Relaxed crystal structures

CuScS2 (Pnma), relaxed in r2SCAN:
{"group": "Pnma", "cell": {"a": 12.731, "b": 3.758, "c": 6.076}, "sites": [["Sc", "4c", 0.1332, 0.25, -0.0075], ["Cu", "4c", 0.4492, 0.25, 0.1163], ["S", "4c", 0.4588, 0.25, 0.7354], ["S", "4c", 0.2879, 0.25, 0.2711]]}

Cu4Sc2S5 (Cmc21), relaxed in r2SCAN:
{"group": "Cmc2_1", "cell": {"a": 3.774, "b": 32.242, "c": 6.142}, "sites": [["Sc", "4a", 0, 0.5963, 0.0002], ["Sc", "4a", 0, 0.2042, 0], ["S", "4a", 0, 0.5346, 0.242], ["S", "4a", 0, 0.0678, 0.7601], ["S", "4a", 0, 0.1356, 0.2356], ["S", "4a", 0, 0.6678, 0.7639], ["S", "4a", 0, 0.7353, 0.2216], ["Cu", "4a", 0, 0.5321, 0.622], ["Cu", "4a", 0, 0.0641, 0.372], ["Cu", "4a", 0, 0.1337, 0.6201], ["Cu", "4a", 0, 0.6731, 0.3871]]}

Be3Sc2S6 (P2/m), relaxed in r2SCAN:
{"group": "P2/m", "cell": {"a": 6.365, "b": 10.555, "c": 5.844, "beta": 91.33}, "sites": [["Sc", "2i", 0, 0.3345, 0], ["Sc", "2j", 0.5, 0.1736, 0], ["S", "2m", 0.3622, 0, 0.2615], ["S", "4o", 0.349, 0.339, 0.2638], ["S", "2n", 0.8373, 0.5, 0.2592], ["S", "4o", 0.8265, 0.1728, 0.2599], ["Be", "2m", 0.3229, 0, 0.6175], ["Be", "4o", 0.3269, 0.3354, 0.6169]]}

Sc4N2S3 (C2/m), relaxed in r2SCAN:
{"group": "C2/m", "cell": {"a": 12.094, "b": 3.581, "c": 9.723, "beta": 131.81}, "sites": [["Sc", "4i", 0.1166, 0, 0.8511], ["Sc", "4i", 0.2871, 0, 0.3486], ["N", "4i", 0.275, 0, 0.1347], ["S", "2c", 0, 0, 0.5], ["S", "4i", 0.6062, 0, 0.2803]]}

Cu5ScS4 (P-42m), relaxed in r2SCAN:
{"group": "P-42m", "cell": {"a": 5.508, "c": 5.512}, "sites": [["Sc", "1a", 0, 0, 0], ["Cu", "2e", 0.5, 0, 0], ["Cu", "1c", 0, 0, 0.5], ["Cu", "1d", 0.5, 0.5, 0], ["Cu", "1b", 0.5, 0.5, 0.5], ["S", "4n", 0.2516, 0.2516, 0.2576]]}

Sc4N2S3 (C2/c), relaxed in r2SCAN:
{"group": "C2/c", "cell": {"a": 11.413, "b": 9.036, "c": 5.793, "beta": 90.46}, "sites": [["Sc", "8f", 0.125, 0.1869, 1.0208], ["Sc", "8f", 0.3347, 0.08, 0.4297], ["N", "8f", 0.2936, 0.1211, 0.0886], ["S", "8f", 0.1134, 0.1344, 0.5472], ["S", "4e", 0, 0.4057, 0.25]]}

Sc4N2S3 (Pnna), relaxed in r2SCAN:
{"group": "Pnna", "cell": {"a": 6.316, "b": 10.303, "c": 9.493}, "sites": [["Sc", "8e", 0.3288, 0.1584, 0.3946], ["Sc", "8e", 0.0006, 0.0846, 0.1733], ["N", "4c", 0.25, 0, 0.2765], ["N", "4d", 0.1314, 0.25, 0.25], ["S", "4c", 0.25, 0, 0.608], ["S", "8e", 0.62, 0.1622, 0.0764]]}
